Relaxed structures from a DFT study of these cases:
- bis(ethylcyclopentadienyl)ruthenium adsorbed on a full inhibitor layer of ethanol (bound by EtOH + OH* → C2H5O* + H2O; 4.1 per nm²) on amorphous TiO2 with 4.1 OH per nm²
- the reaction [C2H5O]* + Ru(EtCp)2 → EtCp* + [C2H5O]Ru(EtCp) (Ru(EtCp)2 = bis(ethylcyclopentadienyl)ruthenium) at a full inhibitor layer of ethanol (bound by EtOH + OH* → C2H5O* + H2O; 4.1 per nm²) on amorphous TiO2 with 4.1 OH per nm²
- bis(ethylcyclopentadienyl)ruthenium adsorbed on a full inhibitor layer of ethanol (bound by EtOH + OH* → C2H5O* + H2O; 4.1 per nm²), less one molecule per cell, on amorphous TiO2 with 4.1 OH per nm²
- the reaction O-H* + Ru(EtCp)2 → O-Ru(EtCp)* + EtCpH (Ru(EtCp)2 = bis(ethylcyclopentadienyl)ruthenium) at a full inhibitor layer of ethanol (bound by EtOH + OH* → C2H5O* + H2O; 4.1 per nm²), less one molecule per cell, on amorphous TiO2 with 4.1 OH per nm²
- the reaction [C2H5O]* + Ru(EtCp)2 → EtCp* + [C2H5O]Ru(EtCp) (Ru(EtCp)2 = bis(ethylcyclopentadienyl)ruthenium) at a full inhibitor layer of ethanol (bound by EtOH + OH* → C2H5O* + H2O; 4.1 per nm²), less one molecule per cell, on amorphous TiO2 with 4.1 OH per nm²

They can include metastable forms and reference structures, such as a clean host or a free molecule. Learned potentials proposed many of the starting structures, and made any amorphous part.

A slab (C24H44O75RuTi36), relaxed in r2SCAN+rVV10 with the first 47 atoms held:
180
Lattice="13 0 0 -6.5 11.2583 0 0 0 32.5" pbc="T T F"
O 7.145 3.862 6
O -3.152 5.491 6.403
O 4.19 3.112 6.476
O 3.922 0.177 6.751
Ti 8.773 4.061 6.781
O -2.293 8.465 6.923
O 9.6 2.466 7.042
Ti 5.65 3.967 7.07
Ti -2.344 6.75 7.476
Ti 3.905 1.723 7.724
O 5.365 5.664 7.66
Ti -2.189 10.043 7.885
O -0.652 6.258 7.987
Ti 9.406 1.253 8.396
O 8.118 4.448 8.43
O 4.618 8.38 8.356
O 4.009 11.092 8.418
O 5.609 2.754 8.466
O 7.615 0.843 8.588
O 2.293 1.978 8.579
O -0.467 9.516 8.633
O -3.709 9.711 8.83
Ti 5.281 6.845 9.042
O 4.681 0.531 9.054
O -3.212 6.684 9.059
O 7.301 7.459 9.077
O 1.489 4.777 9.332
O 6.505 10.214 9.358
Ti 4.756 9.804 9.48
Ti 6.247 1.338 9.596
Ti 8.244 5.801 9.605
Ti 0.101 5.889 9.558
Ti -5.105 9.102 9.731
O 9.809 2.031 9.945
O 3.756 6.204 9.909
Ti 1.299 1.832 10.098
Ti 0.307 9.35 10.187
O 2.165 9.78 10.227
O -0.526 1.768 10.281
O 6.402 5.481 10.282
O 0.693 7.411 10.531
Ti 2.87 4.807 10.566
O -1.097 5.112 10.661
O 4.293 3.589 10.766
O 5.373 8.192 10.752
O -0.17 11.157 10.923
O 1.778 0.325 10.963
O 6.798 2.587 11.049
O 8.912 5.025 11.146
Ti 10.989 1.408 11.195
O 1.8 3.079 11.328
O -1.351 8.961 11.343
O 4.414 10.716 11.277
Ti 5.805 4.262 11.443
O -4.428 8.717 11.425
Ti -2.442 4.918 11.821
Ti 2.681 10.07 11.96
O 8.807 0.701 12.15
O 1.981 5.456 12.128
O 10.685 3.047 12.163
Ti -2.874 8.579 12.277
O 4.702 5.608 12.396
Ti 1.452 7.261 12.384
Ti 5.054 7.524 12.366
O 3.13 8.137 12.417
O 0.947 9.389 12.421
O -2.473 6.752 12.501
Ti 7.505 1.835 12.627
Ti 2.203 0.132 12.721
Ti -0.72 10.42 12.67
O -2.683 10.535 12.77
O 6.827 7.003 12.951
O 11.961 1.216 13.065
Ti 1.881 3.484 13.195
O 6.354 3.901 13.302
O 6.277 0.789 13.432
O 2.266 1.705 13.531
O 5.489 8.952 13.525
O -5.546 10.362 13.547
O -2.159 4.769 13.795
O 0.471 7.02 13.819
Ti -1.435 2.986 13.883
Ti 5.473 10.83 13.899
O 0.287 3.574 14.001
O -3.71 8.198 14.038
Ti 7.343 8.37 13.955
O 3.566 10.536 14.034
O 8.409 2.589 14.106
Ti 4.779 4.975 14.222
O -0.947 9.381 14.219
O 3.239 4.076 14.266
Ti -2.954 6.417 14.335
H 7.23 0.352 14.814
O 8.511 5.611 14.836
O 4.424 6.679 14.778
Ti 7.481 4.123 14.975
Ti -0.105 8.215 15.265
H 0.862 1.416 15.448
O 10.807 2.428 15.411
O 1.617 8.85 15.418
O 7.932 0.332 15.494
O 5.92 11.197 15.568
O 5.903 4.587 15.674
O -1.729 6.881 15.687
O 6.882 8.038 15.672
Ti 2.852 10.091 15.667
Ti 9.081 1.879 15.794
H -4.43 10.578 16.038
C 0.434 0.732 16.187
Ti 5.172 7.626 16.175
H 1.374 4.421 16.36
O 8.207 3.232 16.508
O 4.146 9.09 16.48
H 5.406 0.047 16.577
H -3.537 6.987 16.717
C -4.984 11.132 16.799
H -0.06 1.34 16.947
H -2.574 4.649 16.911
C -2.476 6.805 16.938
O 9.707 0.382 16.965
O -0.446 8.758 16.988
H 2.216 0.527 17.326
C 1.67 3.993 17.307
H 3.903 4.181 17.274
H -5.403 10.415 17.508
C -2.261 5.457 17.576
H -2.123 7.631 17.554
H 0.904 10.166 17.627
C -1.089 10.99 17.622
O 5.294 6.716 17.699
C 3.008 3.86 17.787
H -1.207 5.327 17.825
C -0.127 9.835 17.828
H 4.975 11.041 17.815
H 6.566 5.124 17.912
H -2.104 10.692 17.893
H 1.969 7.776 17.961
C 10.622 0.418 18.061
H 5.701 0.586 18.238
H 10.98 1.449 18.175
H -0.282 3.383 18.227
C 0.795 3.444 18.297
H -2.849 5.383 18.493
C 6.105 5.906 18.522
H 7.794 7.241 18.485
C 1.863 7.29 18.919
H -0.151 9.491 18.869
C 2.954 3.23 19.068
H -0.346 7.026 19.099
Ru 1.871 5.119 19.174
H 5.446 5.416 19.25
C 7.157 6.746 19.221
H 3.11 10.159 19.204
C 3.435 11.196 19.32
C 1.582 2.97 19.395
H 0.263 0.537 19.518
H 9.063 0.554 19.547
C 0.635 6.881 19.525
H 3.971 7.111 19.616
H 3.802 2.987 19.692
C 2.925 6.931 19.801
H 6.691 7.514 19.841
H 7.782 6.118 19.859
H 1.917 0.302 20.074
H 4.125 11.245 20.165
C 0.951 0.733 20.343
H -1.243 4.574 20.428
C 1.076 2.238 20.596
H -1.904 6.176 20.751
C 0.929 6.261 20.784
H 0.1 2.642 20.884
C 2.352 6.295 20.944
H 0.578 0.213 21.228
C -1.388 5.327 21.205
H 1.749 2.417 21.439
C -0.049 5.75 21.796
H 2.894 5.907 21.794
H -2.043 4.914 21.973
H 0.406 4.909 22.329
H -0.218 6.53 22.549

A slab (C24H44O75RuTi36), relaxed in r2SCAN+rVV10 with the first 47 atoms held:
180
Lattice="13 0 0 -6.5 11.2583 0 0 0 32.5" pbc="T T F"
O 7.145 3.862 6
O -3.152 5.491 6.403
O 4.19 3.112 6.476
O 3.922 0.177 6.751
Ti 8.773 4.061 6.781
O -2.293 8.465 6.923
O 9.6 2.466 7.042
Ti 5.65 3.967 7.07
Ti -2.344 6.75 7.476
Ti 3.905 1.723 7.724
O 5.365 5.664 7.66
Ti -2.189 10.043 7.885
O -0.652 6.258 7.987
Ti 9.406 1.253 8.396
O 8.118 4.448 8.43
O 4.618 8.38 8.356
O 4.009 11.092 8.418
O 5.609 2.754 8.466
O 7.615 0.843 8.588
O 2.293 1.978 8.579
O -0.467 9.516 8.633
O -3.709 9.711 8.83
Ti 5.281 6.845 9.042
O 4.681 0.531 9.054
O -3.212 6.684 9.059
O 7.301 7.459 9.077
O 1.489 4.777 9.332
O 6.505 10.214 9.358
Ti 4.756 9.804 9.48
Ti 6.247 1.338 9.596
Ti 8.244 5.801 9.605
Ti 0.101 5.889 9.558
Ti -5.105 9.102 9.731
O 9.809 2.031 9.945
O 3.756 6.204 9.909
Ti 1.299 1.832 10.098
Ti 0.307 9.35 10.187
O 2.165 9.78 10.227
O -0.526 1.768 10.281
O 6.402 5.481 10.282
O 0.693 7.411 10.531
Ti 2.87 4.807 10.566
O -1.097 5.112 10.661
O 4.293 3.589 10.766
O 5.373 8.192 10.752
O -0.17 11.157 10.923
O 1.778 0.325 10.963
O 6.79 2.582 11.064
O 8.908 5.025 11.146
Ti 10.99 1.405 11.193
O 1.802 3.076 11.33
O -1.357 8.965 11.319
O 4.406 10.713 11.273
O -4.419 8.718 11.431
Ti 5.803 4.266 11.451
Ti -2.447 4.92 11.821
Ti 2.682 10.068 11.957
O 1.986 5.448 12.127
O 8.803 0.7 12.167
O 10.68 3.045 12.15
Ti -2.856 8.58 12.282
O 4.698 5.614 12.41
Ti 1.459 7.26 12.379
Ti 5.053 7.528 12.363
O 3.138 8.15 12.422
O 0.945 9.394 12.422
O -2.475 6.751 12.504
Ti 7.503 1.833 12.645
Ti 2.206 0.15 12.72
Ti -0.721 10.429 12.65
O -2.679 10.557 12.757
O 6.828 7.006 12.95
O 11.93 1.207 13.06
Ti 1.873 3.498 13.196
O 6.361 3.922 13.31
O 6.277 0.774 13.446
O 2.252 1.716 13.543
O 5.49 8.973 13.499
O -5.547 10.373 13.537
O -2.223 4.743 13.798
O 0.487 7.021 13.8
Ti -1.455 2.97 13.874
Ti 7.363 8.389 13.919
Ti 5.477 10.831 13.921
O 0.262 3.585 13.973
O -3.701 8.205 14.044
O 8.39 2.586 14.13
O -1.006 9.3 14.146
O 3.568 10.549 14.09
Ti 4.78 4.982 14.238
O 3.23 4.092 14.275
Ti -2.963 6.418 14.347
O 4.456 6.681 14.826
H 7.209 0.352 14.864
O 8.512 5.654 14.922
Ti 7.491 4.14 14.996
Ti -0.104 8.245 15.248
O 10.797 2.41 15.407
O 7.911 0.33 15.542
O 1.626 8.821 15.454
O -1.649 6.783 15.625
O 6.898 8.133 15.647
O 6.002 11.199 15.566
O 5.909 4.574 15.685
Ti 2.837 10.095 15.71
Ti 9.072 1.881 15.824
H 1.164 2.008 15.873
H -5.013 10.791 15.857
H -2.03 11.045 16.03
H 0.006 4.73 16.132
Ti 5.214 7.689 16.183
C -5.852 11.249 16.395
O 8.226 3.256 16.526
O 4.167 9.131 16.511
C 0.973 1.417 16.769
H -2.393 5.218 16.758
C -1.61 5.984 16.829
O -0.656 8.849 16.884
O 9.678 0.393 17.013
C -0.252 5.349 16.992
H -2.713 8.868 16.998
H 0.523 6.109 17.129
C -1.934 10.879 17.106
H 0.155 1.88 17.325
H -6.048 10.625 17.276
H 1.872 1.445 17.385
C -1.841 9.396 17.414
H 5.46 0.14 17.457
H 3.7 0.059 17.607
H 4.442 4.486 17.607
H 7.103 5.561 17.631
H 11.594 0.256 17.746
H -1.848 6.646 17.665
O 5.492 6.839 17.731
H -0.254 4.724 17.889
C 10.588 0.451 18.111
H 10.819 2.599 18.125
H 7.959 7.859 18.139
H 1.856 3.99 18.199
H 2.556 6.732 18.267
C 4.078 3.801 18.355
C 6.596 6.202 18.358
H 1.36 8.046 18.378
H -1.841 9.234 18.501
C 2.713 3.542 18.679
C 10.507 1.797 18.799
H 3.817 10.904 18.801
C 7.554 7.226 18.932
C 2.178 7.542 18.897
H 2.993 8.26 19.008
H 9.49 2.003 19.14
H 6.187 5.556 19.142
C 4.887 2.991 19.208
H 5.966 2.955 19.203
H 8.386 6.718 19.428
H 1.11 1.118 19.692
H 11.171 1.812 19.666
C 2.663 2.568 19.731
H 7.052 7.86 19.666
C 4.02 2.229 20.05
H 0.859 6.344 20.12
H 4.681 7.071 20.125
H 0.614 2.706 20.237
C 1.724 7.004 20.248
C 1.421 1.969 20.313
Ru 3.687 4.353 20.433
H 4.335 1.523 20.803
C 4.204 6.43 20.851
H 1.377 7.84 20.87
C 2.79 6.261 20.994
H 2.336 0.731 21.84
C 1.574 1.507 21.755
C 4.862 5.586 21.798
H 5.929 5.495 21.936
C 2.583 5.307 22.043
H 0.639 1.094 22.137
H 1.878 2.34 22.392
H 1.62 4.97 22.401
C 3.857 4.891 22.539
H 4.031 4.185 23.336

A slab (C24H44O75RuTi36), relaxed in r2SCAN+rVV10 with the first 47 atoms held:
180
Lattice="13 0 0 -6.5 11.2583 0 0 0 32.5" pbc="T T F"
O 7.145 3.862 6
O -3.152 5.491 6.403
O 4.19 3.112 6.476
O 3.922 0.177 6.751
Ti 8.773 4.061 6.781
O -2.293 8.465 6.923
O 9.6 2.466 7.042
Ti 5.65 3.967 7.07
Ti -2.344 6.75 7.476
Ti 3.905 1.723 7.724
O 5.365 5.664 7.66
Ti -2.189 10.043 7.885
O -0.652 6.258 7.987
Ti 9.406 1.253 8.396
O 8.118 4.448 8.43
O 4.618 8.38 8.356
O 4.009 11.092 8.418
O 5.609 2.754 8.466
O 7.615 0.843 8.588
O 2.293 1.978 8.579
O -0.467 9.516 8.633
O -3.709 9.711 8.83
Ti 5.281 6.845 9.042
O 4.681 0.531 9.054
O -3.212 6.684 9.059
O 7.301 7.459 9.077
O 1.489 4.777 9.332
O 6.505 10.214 9.358
Ti 4.756 9.804 9.48
Ti 6.247 1.338 9.596
Ti 8.244 5.801 9.605
Ti 0.101 5.889 9.558
Ti -5.105 9.102 9.731
O 9.809 2.031 9.945
O 3.756 6.204 9.909
Ti 1.299 1.832 10.098
Ti 0.307 9.35 10.187
O 2.165 9.78 10.227
O -0.526 1.768 10.281
O 6.402 5.481 10.282
O 0.693 7.411 10.531
Ti 2.87 4.807 10.566
O -1.097 5.112 10.661
O 4.293 3.589 10.766
O 5.373 8.192 10.752
O -0.17 11.157 10.923
O 1.778 0.325 10.963
O 6.797 2.587 11.051
O 8.912 5.025 11.146
Ti 10.989 1.408 11.195
O 1.799 3.08 11.328
O -1.353 8.961 11.34
O 4.413 10.717 11.276
Ti 5.805 4.262 11.444
O -4.427 8.718 11.426
Ti -2.442 4.918 11.821
Ti 2.681 10.07 11.96
O 1.981 5.455 12.129
O 8.806 0.701 12.154
O 10.684 3.046 12.163
Ti -2.873 8.58 12.279
O 4.7 5.608 12.398
Ti 1.453 7.261 12.385
Ti 5.056 7.525 12.365
O 3.131 8.137 12.418
O 0.947 9.391 12.421
O -2.474 6.752 12.503
Ti 7.505 1.836 12.63
Ti 2.202 0.133 12.722
Ti -0.72 10.422 12.666
O -2.684 10.537 12.767
O 6.826 7.001 12.953
O 11.959 1.215 13.066
Ti 1.881 3.486 13.196
O 6.355 3.901 13.304
O 6.277 0.789 13.433
O 2.267 1.708 13.529
O 5.492 8.954 13.517
O -5.545 10.366 13.555
O -2.16 4.768 13.796
O 0.474 7.026 13.82
Ti -1.436 2.985 13.883
Ti 5.471 10.83 13.899
O 0.286 3.572 14.002
O -3.71 8.196 14.041
Ti 7.342 8.37 13.956
O 3.565 10.529 14.036
O 8.408 2.589 14.11
Ti 4.78 4.977 14.222
O -0.956 9.374 14.207
O 3.24 4.078 14.269
Ti -2.952 6.418 14.337
H 7.233 0.348 14.812
O 8.515 5.609 14.841
O 4.425 6.679 14.788
Ti 7.483 4.124 14.98
Ti -0.113 8.221 15.265
H 0.862 1.402 15.443
O 10.805 2.424 15.412
O 1.612 8.847 15.433
O 7.936 0.327 15.491
O 5.91 11.195 15.571
O 5.903 4.589 15.676
O -1.718 6.876 15.685
O 6.88 8.039 15.671
Ti 2.855 10.082 15.672
Ti 9.079 1.874 15.796
H -4.452 10.571 16.082
C 0.42 0.736 16.189
Ti 5.176 7.615 16.189
H 1.223 4.405 16.392
O 8.202 3.226 16.511
O 4.15 9.081 16.485
H 5.403 0.096 16.553
H -3.518 6.973 16.73
C -5.011 11.139 16.828
H -0.08 1.36 16.931
H -2.564 4.633 16.904
C -2.455 6.788 16.942
O 9.705 0.373 16.968
O -0.479 8.798 16.971
H 3.797 4.262 17.196
C 1.574 4.001 17.33
H 2.185 0.537 17.356
H -5.443 10.434 17.542
C -2.232 5.435 17.566
H -2.098 7.611 17.56
H 0.871 10.192 17.634
C -1.114 11.034 17.596
O 5.301 6.71 17.713
C 2.937 3.918 17.751
H -1.173 5.3 17.791
C -0.166 9.871 17.816
H -2.136 10.745 17.849
H 4.972 11.034 17.822
H 1.807 7.801 17.944
H 6.234 4.906 17.952
C 10.613 0.402 18.069
H 5.673 0.625 18.221
H 10.963 1.435 18.197
H -0.312 3.334 18.347
C 0.764 3.432 18.364
H 7.873 6.739 18.424
H -2.799 5.359 18.497
C 5.953 5.779 18.548
C 1.744 7.317 18.907
H -0.212 9.527 18.857
C 2.962 3.298 19.038
Ru 1.819 5.15 19.175
C 7.172 6.407 19.193
H -0.451 6.995 19.161
H 3.105 10.123 19.186
H 5.228 5.453 19.304
C 3.422 11.16 19.318
C 1.616 2.996 19.43
H 3.877 7.203 19.535
H 9.045 0.509 19.55
H 0.323 0.552 19.648
H 3.846 3.091 19.626
C 0.547 6.877 19.553
H 7.676 5.681 19.834
C 2.843 6.994 19.756
H 6.892 7.272 19.798
H 2.008 0.331 20.108
H 4.108 11.201 20.167
C 1.057 0.761 20.43
H -1.229 4.528 20.494
C 1.186 2.268 20.663
C 0.897 6.271 20.805
H -1.933 6.102 20.86
C 2.324 6.349 20.92
H 0.226 2.667 21.004
H 0.74 0.248 21.34
C -1.376 5.266 21.287
H 1.906 2.46 21.464
C -0.034 5.725 21.842
H 2.902 5.98 21.755
H -1.994 4.821 22.068
H 0.462 4.894 22.353
H -0.204 6.493 22.608

A slab (C10H26O75Ti36), relaxed in r2SCAN+rVV10 with the first 47 atoms held:
147
Lattice="13 0 0 -6.5 11.2583 0 0 0 27.5" pbc="T T F"
O 7.145 3.862 6
O -3.152 5.491 6.403
O 4.19 3.112 6.476
O 3.922 0.177 6.751
Ti 8.773 4.061 6.781
O -2.293 8.465 6.923
O 9.6 2.466 7.042
Ti 5.65 3.967 7.069
Ti -2.344 6.75 7.476
Ti 3.905 1.723 7.724
O 5.365 5.664 7.66
Ti -2.189 10.043 7.885
O -0.652 6.258 7.987
Ti 9.406 1.253 8.396
O 8.118 4.448 8.43
O 4.618 8.38 8.356
O 4.009 11.092 8.418
O 5.609 2.754 8.466
O 7.615 0.843 8.588
O 2.293 1.978 8.579
O -0.467 9.516 8.633
O -3.709 9.711 8.83
Ti 5.281 6.845 9.042
O 4.681 0.531 9.054
O -3.212 6.684 9.059
O 7.301 7.459 9.077
O 1.489 4.777 9.332
O 6.505 10.214 9.357
Ti 4.756 9.804 9.48
Ti 6.247 1.338 9.596
Ti 8.244 5.801 9.605
Ti 0.101 5.889 9.558
Ti -5.105 9.102 9.731
O 9.809 2.031 9.945
O 3.756 6.204 9.909
Ti 1.299 1.832 10.098
Ti 0.307 9.35 10.187
O 2.165 9.78 10.227
O -0.526 1.768 10.281
O 6.402 5.481 10.282
O 0.693 7.411 10.531
Ti 2.87 4.807 10.566
O -1.097 5.112 10.661
O 4.293 3.589 10.766
O 5.373 8.192 10.752
O -0.17 11.157 10.923
O 1.778 0.325 10.963
O 6.791 2.585 11.061
O 8.907 5.027 11.149
Ti 10.989 1.409 11.191
O 1.797 3.082 11.327
O -1.357 8.964 11.331
O 4.406 10.72 11.271
Ti 5.803 4.266 11.448
O -4.419 8.726 11.427
Ti -2.447 4.924 11.821
Ti 2.679 10.082 11.954
O 1.99 5.453 12.126
O 8.803 0.709 12.158
O 10.685 3.047 12.152
Ti -2.866 8.584 12.287
O 4.705 5.62 12.398
Ti 1.48 7.266 12.369
Ti 5.065 7.537 12.372
O 3.143 8.154 12.412
O 0.948 9.39 12.421
O -2.473 6.756 12.507
Ti 7.498 1.838 12.641
Ti 2.202 0.138 12.723
Ti -0.722 10.416 12.668
O -2.682 10.551 12.757
O 6.829 7.013 12.973
O 11.958 1.215 13.064
Ti 1.879 3.493 13.192
O 6.352 3.916 13.313
O 6.28 0.775 13.443
O 2.273 1.717 13.526
O 5.499 8.982 13.511
O -5.532 10.379 13.589
O -2.202 4.754 13.792
O 0.531 7.011 13.817
Ti -1.449 2.985 13.874
Ti 5.479 10.849 13.925
O 0.275 3.573 13.986
Ti 7.339 8.381 13.981
O 8.394 2.6 14.122
O -3.715 8.199 14.051
O 3.571 10.57 14.056
Ti 4.773 4.996 14.224
O -1.007 9.319 14.176
O 3.237 4.088 14.268
Ti -2.963 6.426 14.347
O 4.408 6.706 14.767
H 7.205 0.365 14.861
O 8.521 5.642 14.916
Ti 7.479 4.151 14.997
Ti -0.09 8.2 15.221
O 10.802 2.44 15.413
O 1.615 8.874 15.373
O 7.909 0.35 15.539
H 1.072 1.226 15.472
O -1.642 6.782 15.619
O 5.931 11.242 15.591
O 5.904 4.629 15.68
O 6.843 8.052 15.687
Ti 2.837 10.117 15.674
Ti 9.073 1.901 15.805
H 0.036 4.742 16.078
C 0.492 0.688 16.228
Ti 5.134 7.639 16.187
H -4.614 10.299 16.344
O 8.206 3.258 16.522
O 4.132 9.12 16.485
H -2.356 5.204 16.753
C -1.577 5.973 16.818
H 0.03 1.433 16.884
O 9.704 0.412 16.976
C -0.211 5.341 16.954
O -0.399 8.618 16.981
C -5.118 11.002 17.006
H 0.561 6.104 17.089
H 2.143 0.321 17.536
H 7.8 6.153 17.521
H -1.804 6.637 17.655
O 5.179 6.734 17.719
H -5.695 10.428 17.734
H -0.043 11.18 17.746
H -0.194 4.696 17.836
H 4.964 11.052 17.822
H 1.36 9.129 17.903
C 10.656 0.495 18.035
H 11.073 1.509 18.044
H 5.767 4.815 18.095
C 0.277 9.082 18.112
C 5.914 5.817 18.506
C 7.387 6.166 18.531
C -0.238 10.446 18.529
H -1.313 10.404 18.708
H 0.149 8.358 18.929
H 7.543 7.161 18.953
H 7.932 5.437 19.135
H 3.1 10.41 19.338
C 9.988 0.172 19.353
H 0.256 10.773 19.446
H 9.162 0.857 19.549
H 5.491 5.843 19.517
H 10.709 0.251 20.169

A slab (C10H26O75Ti36), relaxed in r2SCAN+rVV10 with the first 47 atoms held:
147
Lattice="13 0 0 -6.5 11.2583 0 0 0 27.5" pbc="T T F"
O 7.145 3.862 6
O -3.152 5.491 6.403
O 4.19 3.112 6.476
O 3.922 0.177 6.751
Ti 8.773 4.061 6.781
O -2.293 8.465 6.923
O 9.6 2.466 7.042
Ti 5.65 3.967 7.069
Ti -2.344 6.75 7.476
Ti 3.905 1.723 7.724
O 5.365 5.664 7.66
Ti -2.189 10.043 7.885
O -0.652 6.258 7.987
Ti 9.406 1.253 8.396
O 8.118 4.448 8.43
O 4.618 8.38 8.356
O 4.009 11.092 8.418
O 5.609 2.754 8.466
O 7.615 0.843 8.588
O 2.293 1.978 8.579
O -0.467 9.516 8.633
O -3.709 9.711 8.83
Ti 5.281 6.845 9.042
O 4.681 0.531 9.054
O -3.212 6.684 9.059
O 7.301 7.459 9.077
O 1.489 4.777 9.332
O 6.505 10.214 9.357
Ti 4.756 9.804 9.48
Ti 6.247 1.338 9.596
Ti 8.244 5.801 9.605
Ti 0.101 5.889 9.558
Ti -5.105 9.102 9.731
O 9.809 2.031 9.945
O 3.756 6.204 9.909
Ti 1.299 1.832 10.098
Ti 0.307 9.35 10.187
O 2.165 9.78 10.227
O -0.526 1.768 10.281
O 6.402 5.481 10.282
O 0.693 7.411 10.531
Ti 2.87 4.807 10.566
O -1.097 5.112 10.661
O 4.293 3.589 10.766
O 5.373 8.192 10.752
O -0.17 11.157 10.923
O 1.778 0.325 10.963
O 6.789 2.584 11.067
O 8.907 5.026 11.148
Ti 10.99 1.406 11.193
O 1.803 3.074 11.331
O -1.366 8.97 11.307
O 4.403 10.717 11.269
O -4.403 8.725 11.426
Ti 5.8 4.27 11.451
Ti -2.446 4.923 11.823
Ti 2.684 10.072 11.954
O 1.991 5.447 12.127
O 8.803 0.706 12.166
O 10.688 3.044 12.151
Ti -2.852 8.585 12.295
O 4.697 5.629 12.392
Ti 1.469 7.26 12.37
Ti 5.058 7.544 12.376
O 3.143 8.165 12.419
O 0.943 9.403 12.425
O -2.476 6.753 12.508
Ti 7.501 1.833 12.641
Ti -0.727 10.432 12.639
Ti 2.191 0.139 12.725
O -2.686 10.571 12.753
O 6.819 7.009 12.986
O 11.937 1.202 13.067
Ti 1.872 3.485 13.195
O 6.333 3.93 13.32
O 6.272 0.771 13.444
O 5.492 8.982 13.533
O 2.239 1.706 13.55
O -5.539 10.361 13.582
O -2.209 4.746 13.793
O 0.505 7.022 13.79
Ti -1.452 2.973 13.876
O 0.267 3.585 13.981
Ti 7.347 8.371 13.994
Ti 5.49 10.842 13.953
O 8.379 2.611 14.116
O -3.712 8.193 14.063
O -1.052 9.254 14.093
O 3.568 10.566 14.087
Ti 4.765 4.999 14.218
O 3.231 4.083 14.272
Ti -2.954 6.42 14.354
H 7.187 0.366 14.844
O 4.382 6.716 14.758
O 8.532 5.641 14.924
Ti 7.468 4.165 15.008
Ti -0.125 8.249 15.225
O 10.783 2.429 15.408
O 7.893 0.344 15.52
O 1.59 8.838 15.477
O -1.607 6.747 15.613
O 6.018 11.257 15.591
O 5.894 4.658 15.677
O 6.857 8.07 15.705
Ti 2.811 10.116 15.69
Ti 9.053 1.896 15.797
H 0.489 5.097 15.892
H -4.989 10.906 15.885
H 1.152 2.105 16.005
Ti 5.121 7.653 16.158
H -2.623 9.574 16.231
C 0.653 0.056 16.433
O 8.186 3.247 16.518
O 4.144 9.141 16.476
H -1.923 4.96 16.607
C -1.339 5.878 16.735
C 0.139 5.566 16.812
O -0.764 8.912 16.811
C 0.928 1.48 16.869
O 9.668 0.405 16.978
H 0.728 6.471 17.008
H 3.076 4.949 17.095
C -2.062 9.346 17.147
H -6.029 10.653 17.288
H 0.069 1.9 17.392
H 5.023 0.126 17.516
H 1.793 1.498 17.536
H 0.328 4.886 17.645
H -1.686 6.393 17.635
O 5.026 6.736 17.683
H -2.598 8.535 17.66
H 4.998 11.223 17.794
H 4.42 4.148 17.912
C -1.985 10.571 18.037
C 10.576 0.472 18.075
C 3.586 4.834 18.054
H 10.807 1.527 18.263
H -2.989 10.903 18.31
C 4.084 6.171 18.567
H 3.249 6.873 18.699
H 2.882 4.398 18.768
H -1.432 10.349 18.951
H 3.264 10.028 19.098
C 3.455 11.084 19.294
H 4.573 6.052 19.54
H 9.014 0.312 19.554
H 4.134 11.158 20.146
